Relaxed surfaces of La27RhPt17 (P1)

Miller indices refer to the conventional cell with roughly a = 9.1 Å, b = 9.1 Å, c = 17.4 Å, alpha = 90.0°, beta = 90.0°, gamma = 60.0°. A slab's termination, or an adsorbate's site, needn't be the most stable one. Unless it was free, the lattice is the bulk crystal's, which may come from another functional.

A (11-1) slab (54 La, 34 Pt and 2 Rh atoms), relaxed in r2SCAN with the first 36 atoms held:
90
Lattice="9.1378 0 0 4.5146 19.1035 0 0 0 28.7631" pbc="T T F"
La 5.767 5.616 11.931
La 5.718 18.342 11.949
Pt 6.189 2.525 12.006
Pt 10.731 8.89 11.972
La 10.343 11.983 11.979
Pt 6.158 15.264 12.022
La 9.07 3.387 12.214
La 4.479 9.74 12.214
La 9.038 16.119 12.229
La 7.983 9.042 13.131
La 3.427 2.676 13.151
La 12.527 15.361 13.18
La 6.746 -0.001 13.636
La 2.15 6.387 13.62
La 6.708 12.743 13.63
Pt 8.088 6.058 13.744
Rh 3.539 12.397 13.692
Pt 8.054 18.795 13.754
Pt 10.02 3.902 15.021
Pt 5.416 10.28 15.009
Pt 9.978 16.637 15.044
La 6.82 3.575 15.143
La 11.369 9.976 15.105
La 6.795 16.309 15.158
La 1.001 0.918 15.625
La 5.545 7.287 15.608
La 10.068 13.656 15.613
La 9.043 6.575 16.546
La 4.425 12.956 16.479
La 4.494 0.193 16.558
Pt 2.785 7.443 16.748
Pt 7.375 1.058 16.773
La 3.209 4.343 16.829
La 7.761 10.703 16.805
Pt 7.323 13.783 16.754
La 12.312 17.063 16.849
La 2.325 0.067 8.033
La 6.881 6.439 8.006
La 11.443 12.815 8.041
Pt 5.161 0.655 8.077
Pt 9.714 7.021 8.055
Pt 5.135 13.394 8.105
La 10.014 4.104 8.482
La 5.441 10.487 8.498
La 9.982 16.847 8.508
La 4.504 3.314 9.268
La 9.073 9.685 9.268
La 4.466 16.033 9.301
La 7.772 1.031 9.616
La 3.193 7.392 9.586
La 7.74 13.757 9.64
Pt 7.375 4.169 9.75
Pt 2.797 10.53 9.745
Pt 7.34 16.907 9.773
Pt 1.734 1.823 10.209
Pt 6.291 8.183 10.197
Pt 10.832 14.561 10.22
La 4.5 0.235 10.896
La 9.055 6.595 10.867
La 4.451 12.946 10.945
Pt 2.565 4.835 10.98
Pt 7.123 11.186 10.992
Pt 11.668 17.566 11.003
Pt 6.408 5.119 17.776
Pt 10.934 11.496 17.757
Pt 6.349 17.85 17.787
La 9.061 3.349 17.885
La 4.463 9.734 17.859
La 9.011 16.083 17.931
Pt 7.237 8.138 18.548
Pt 11.805 14.507 18.53
Pt 2.686 1.755 18.566
Pt 1.603 5.787 19.003
Pt 6.128 12.159 18.977
Pt 10.702 18.549 19.013
La 10.33 8.932 19.137
La 5.781 2.557 19.165
La 5.743 15.288 19.168
La 9.039 0.267 19.517
La 4.475 6.651 19.48
La 8.994 13.029 19.507
La 3.484 12.211 20.23
La 8.101 5.847 20.267
La 8.049 18.531 20.284
Rh 8.452 15.689 20.612
Pt 8.4 2.932 20.697
La 2.1 3.51 20.739
Pt 3.796 9.301 20.683
La 6.625 9.891 20.724
La 11.083 16.223 20.776

A (11-1) slab (54 La, 34 Pt and 2 Rh atoms), relaxed in r2SCAN with the first 35 atoms held:
90
Lattice="9.1378 0 0 4.5146 19.1035 0 0 0 30.0297" pbc="T T F"
La 9.07 3.387 12.214
La 4.479 9.74 12.214
La 9.038 16.119 12.229
La 7.983 9.042 13.131
La 3.427 2.676 13.151
La 12.527 15.361 13.18
La 6.746 -0.001 13.636
La 2.15 6.387 13.62
La 6.708 12.743 13.63
Pt 8.088 6.058 13.744
Rh 3.539 12.397 13.692
Pt 8.054 18.795 13.754
Pt 10.02 3.902 15.021
Pt 5.416 10.28 15.009
Pt 9.978 16.637 15.044
La 6.82 3.575 15.143
La 11.369 9.976 15.105
La 6.795 16.309 15.158
La 1.001 0.918 15.625
La 5.545 7.287 15.608
La 10.068 13.656 15.613
La 9.043 6.575 16.546
La 4.425 12.956 16.479
La 4.494 0.193 16.558
Pt 2.785 7.443 16.748
Pt 7.375 1.058 16.773
La 3.209 4.343 16.829
La 7.761 10.703 16.805
Pt 7.323 13.783 16.754
La 12.312 17.063 16.849
Pt 6.39 5.099 17.676
Pt 10.941 11.473 17.66
Pt 6.354 17.844 17.682
La 9.045 3.424 17.988
La 4.46 9.805 17.958
La 6.812 6.426 8.004
La 11.406 12.821 8.024
La 2.124 0.032 8.096
Pt 9.652 7.021 8.052
Pt 5.093 13.402 8.095
La 9.969 4.107 8.474
La 5.403 10.498 8.495
La 9.973 16.766 8.552
La 4.428 3.304 9.339
La 9.033 9.681 9.256
La 4.427 16.043 9.308
La 3.139 7.404 9.567
La 7.69 13.763 9.638
La 7.757 1.062 9.665
Pt 7.322 4.156 9.72
Pt 2.762 10.539 9.737
Pt 7.337 16.964 9.764
Pt 1.711 1.814 10.203
Pt 6.243 8.181 10.192
Pt 10.776 14.541 10.223
La 4.475 0.23 10.88
La 9 6.586 10.865
La 4.415 12.946 10.948
Pt 2.547 4.847 10.986
Pt 7.102 11.186 10.99
Pt 11.599 17.607 10.955
Pt 6.158 2.526 11.946
La 5.7 5.635 11.91
Pt 10.711 8.885 11.949
La 10.291 11.988 11.954
Pt 6.137 15.283 12
La 5.67 18.343 11.974
La 9.024 16.078 17.914
Pt 7.316 8.19 18.394
Pt 11.803 14.475 18.526
Pt 2.685 1.774 18.572
Pt 1.571 5.774 19.032
Pt 6.102 12.152 18.997
Pt 10.709 18.533 19.023
La 5.779 2.533 19.13
La 10.378 8.932 19.121
La 5.751 15.266 19.134
La 9.056 0.272 19.472
La 4.463 6.589 19.489
La 8.988 13.006 19.474
La 8.045 18.518 20.248
La 3.472 12.17 20.294
La 7.945 5.948 20.419
Rh 8.442 15.668 20.563
Pt 8.386 2.921 20.708
Pt 3.806 9.264 20.723
La 2.1 3.515 20.77
La 6.708 9.714 20.8
La 11.104 16.198 20.75
Pt 5.862 7.252 21.84

A (011) slab (54 La, 34 Pt and 2 Rh atoms), relaxed in r2SCAN with the first 36 atoms held:
90
Lattice="9.1403 0 0 4.5245 19.1071 0 0 0 28.7668" pbc="T T F"
La 7.821 2.34 11.946
La 3.255 8.717 11.947
La 7.815 15.139 11.924
Pt 2.835 5.627 12.01
Pt 7.398 12.012 12.008
Pt 11.942 18.375 11.999
La 4.504 0.056 12.19
La 9.092 6.484 12.224
La 4.509 12.871 12.22
La 5.592 5.77 13.161
La 10.148 12.165 13.161
La 5.562 18.524 13.163
La 2.275 3.106 13.618
La 6.853 9.483 13.627
La 11.416 15.875 13.625
Pt 5.47 2.778 13.734
Pt 10.048 9.168 13.752
Pt 5.475 15.545 13.761
Pt 3.556 0.633 15.005
Pt 8.109 6.983 15.03
Pt 3.536 13.38 15.029
La 6.738 13.06 15.141
La 6.776 0.347 15.183
La 2.166 6.678 15.152
La 8.001 3.974 15.624
La 3.432 10.389 15.616
La 7.993 16.772 15.628
La 4.51 3.315 16.545
La 9.069 9.674 16.557
La 4.491 16.057 16.562
La 1.229 1.063 16.81
Pt 1.62 4.156 16.765
La 5.767 7.44 16.831
Pt 6.186 10.538 16.766
La 10.331 13.822 16.84
Pt 10.749 16.904 16.772
La 6.688 3.176 8.03
La 11.282 9.555 8.036
Pt 3.858 3.736 8.089
Pt 8.443 10.14 8.095
La 6.731 16 8.065
Pt 12.979 16.508 8.076
La 3.561 0.783 8.506
La 8.145 7.222 8.512
La 3.602 13.597 8.501
La 9.079 0.062 9.249
La 4.517 6.401 9.287
La 9.092 12.804 9.284
La 1.25 4.129 9.619
La 5.834 10.511 9.643
La 10.391 16.859 9.604
Pt 6.218 0.905 9.768
Pt 10.789 7.28 9.764
Pt 6.22 13.666 9.782
Rh 7.272 17.681 10.121
Pt 7.293 4.924 10.216
Pt 2.728 11.304 10.219
La 4.522 3.307 10.89
La 9.112 9.714 10.903
La 4.547 16.113 10.879
Pt 1.884 1.548 10.98
Pt 6.452 7.933 11.002
Pt 11.039 14.311 10.994
Rh 7.091 1.85 17.843
Pt 2.564 8.222 17.785
Pt 7.118 14.597 17.785
La 4.544 0.123 17.892
La 9.051 6.443 17.879
La 4.483 12.832 17.883
Pt 6.302 4.861 18.544
Pt 10.854 11.235 18.564
Pt 6.289 17.613 18.552
Pt 2.814 2.518 18.995
Pt 7.373 8.885 19.013
Pt 11.921 15.266 19.009
La 12.305 18.458 19.143
La 3.188 5.649 19.159
La 7.753 12.029 19.163
La 9.032 3.334 19.435
La 4.498 9.749 19.496
La 9.041 16.129 19.492
La 5.473 2.57 20.269
La 10.014 8.928 20.274
La 5.408 15.341 20.274
La 2.323 0.264 20.737
Pt 9.7 6.003 20.681
La 6.875 6.613 20.737
Pt 5.133 12.417 20.695
La 11.439 12.987 20.743
Pt 9.68 18.769 20.717

A (101) slab (54 La, 34 Pt and 2 Rh atoms), relaxed in r2SCAN with the first 36 atoms held:
90
Lattice="9.1035 0 0 -4.5604 19.1077 0 0 0 28.8034" pbc="T T F"
La 5.828 3.996 11.945
Rh 1.646 0.744 11.955
Pt 6.238 7.088 12.014
La 1.256 10.37 11.951
Pt 1.674 13.461 12.013
La -3.317 16.784 11.962
La 0.003 6.222 12.221
La 4.547 12.607 12.228
La -0.072 19.014 12.243
La 8.087 0.564 13.149
La 3.486 6.93 13.167
La -1.073 13.321 13.158
La 2.23 3.183 13.622
La 6.775 9.606 13.642
La 2.207 15.988 13.632
Pt 8.152 3.554 13.769
Pt 3.589 9.92 13.762
Pt -0.976 16.303 13.762
Pt 0.966 5.704 15.037
Pt 5.507 12.089 15.04
Pt 0.946 18.446 15.034
La 6.891 6.034 15.163
La 2.32 12.411 15.165
La -2.245 18.768 15.188
La 5.631 2.303 15.637
La 1.066 8.694 15.642
La -3.51 15.072 15.632
La 0.014 3.031 16.574
La 4.551 9.41 16.576
La -0.012 15.766 16.571
Pt 2.891 2.166 16.803
La 3.302 5.254 16.843
Pt -1.679 8.551 16.794
Pt 2.855 14.928 16.811
La 3.294 18.002 16.847
La -1.263 11.644 16.856
Pt 0.644 2.594 8.045
La 6.923 3.182 8.032
La 2.37 9.547 8.02
La -2.196 15.915 8.025
Pt 5.2 8.965 8.071
Pt 0.637 15.341 8.076
La 0.947 5.494 8.5
La 5.491 11.876 8.5
La 0.917 18.256 8.501
La 4.558 6.308 9.278
La -0.003 12.684 9.281
La 4.531 19.039 9.262
La 3.247 2.225 9.612
La -1.296 8.588 9.614
La 3.243 14.965 9.625
Pt 7.425 5.442 9.768
Pt 2.86 11.813 9.765
Pt -1.717 18.195 9.771
Pt 6.326 1.429 10.219
Pt 1.785 7.796 10.211
Pt -2.771 14.175 10.22
La 0.018 2.962 10.894
La 4.536 9.381 10.893
La -0.032 15.776 10.889
Pt 2.637 4.779 10.995
Pt -1.926 11.151 11
Pt 2.593 17.53 10.998
Pt 6.481 4.483 17.804
Pt 1.923 10.861 17.809
Pt -2.638 17.218 17.794
La 0.02 6.25 17.913
La 4.564 12.626 17.918
La 0.04 18.954 17.918
Pt 7.329 1.475 18.562
Pt 2.766 7.842 18.592
Pt -1.789 14.201 18.582
Pt 1.694 3.825 19.042
Pt 6.237 10.193 19.046
Rh 1.67 16.606 19
La 1.319 0.676 19.179
La 5.849 7.048 19.188
La 1.299 13.426 19.181
La 4.556 2.947 19.52
La -0.003 9.331 19.527
La 4.524 15.711 19.513
La 8.165 3.751 20.305
La 3.604 10.136 20.313
La -0.892 16.485 20.278
Pt 3.905 0.297 20.723
Pt -0.649 6.667 20.73
Pt 3.899 13.05 20.734
La 2.197 18.759 20.714
La 2.184 6.091 20.782
La -2.372 12.464 20.782

A (110) slab (54 La, 34 Pt and 2 Rh atoms), relaxed in r2SCAN with the first 30 atoms held:
90
Lattice="9.1378 0 0 -0.0176 17.3944 0 0 0 30.1652" pbc="T T F"
La 7.797 12.909 13.109
Pt 1.626 7.446 13.245
La 0.995 16.095 13.214
Pt 7.152 9.937 13.365
Rh 8.144 4.146 13.58
La 2.176 4.486 13.667
La 4.506 8.139 13.786
La 4.495 11.594 13.784
La 4.493 15.059 13.773
La 6.837 1.357 13.867
Pt 0.883 1.673 13.904
Pt 1.84 13.247 14.192
La 7.994 7.056 14.339
Pt 7.373 15.766 14.316
La 1.186 10.279 14.45
La 3.229 1.317 15.715
La 5.536 4.498 15.85
Pt 6.172 13.248 15.86
Pt 2.565 15.751 15.987
La 9.031 3.503 16.349
Pt 3.522 9.946 16.281
La 6.728 10.275 16.301
La 9.066 0.022 16.394
La 9.053 13.948 16.406
La 2.263 7.102 16.532
Pt 5.446 7.447 16.563
Pt 6.409 1.664 16.812
Pt 2.791 4.142 16.942
La 3.409 12.912 16.966
La 5.749 16.094 17.069
La 7.88 1.286 7.888
La 4.325 0.134 8.136
La 1.06 4.557 8.082
Pt 7.056 15.806 8.202
La 1.795 10.282 8.347
La 4.7 3.483 8.531
Pt 1.756 13.192 8.46
La 4.554 13.99 8.506
La 7.055 7.094 8.575
Pt 8.009 10.064 8.734
Pt 1.862 1.627 8.835
Pt 0.751 7.46 8.902
La 8.052 12.964 9.002
Pt 7.543 4.111 9.086
La 1.144 16.096 9.221
Pt 6.197 1.68 10.381
La 3.252 7.05 10.476
La 5.577 10.359 10.532
Pt 2.666 4.144 10.638
Pt 3.529 15.762 10.854
La 6.61 16.164 10.957
La 0.007 2.306 11.13
Pt 5.514 13.248 11.184
La 9.056 5.73 11.263
La 9.059 9.256 11.263
La 2.317 12.85 11.269
Pt 6.342 7.466 11.427
Pt 2.805 9.918 11.416
La 3.49 1.297 11.561
La 5.837 4.481 11.86
La 7.769 7.084 18.4
La 0.944 10.294 18.628
Pt 1.616 1.673 18.761
Pt 7.233 4.135 18.753
La 4.498 2.33 18.921
La 2.09 16.145 18.914
La 4.495 5.801 19.008
La 4.42 9.272 19.042
Pt 8.033 15.747 18.99
La 6.919 12.837 19.215
Pt 0.858 13.234 19.338
Pt 1.736 7.428 19.549
La 7.984 1.241 19.646
La 1.195 4.509 19.741
Pt 7.369 9.914 19.835
La 3.254 12.895 20.947
Pt 6.02 7.495 21.105
Rh 3.768 4.131 21.221
La 5.483 16.011 21.183
Pt 2.56 9.963 21.337
Pt 5.55 1.508 21.459
La 6.428 4.454 21.652
La 8.869 8.107 21.688
La 8.984 15.031 21.674
Pt 2.645 15.809 21.725
La 2.648 1.335 21.838
La 0.063 11.477 22.008
Pt 6.488 13.176 21.972
La 3.362 6.99 22.099
La 5.636 10.29 22.293
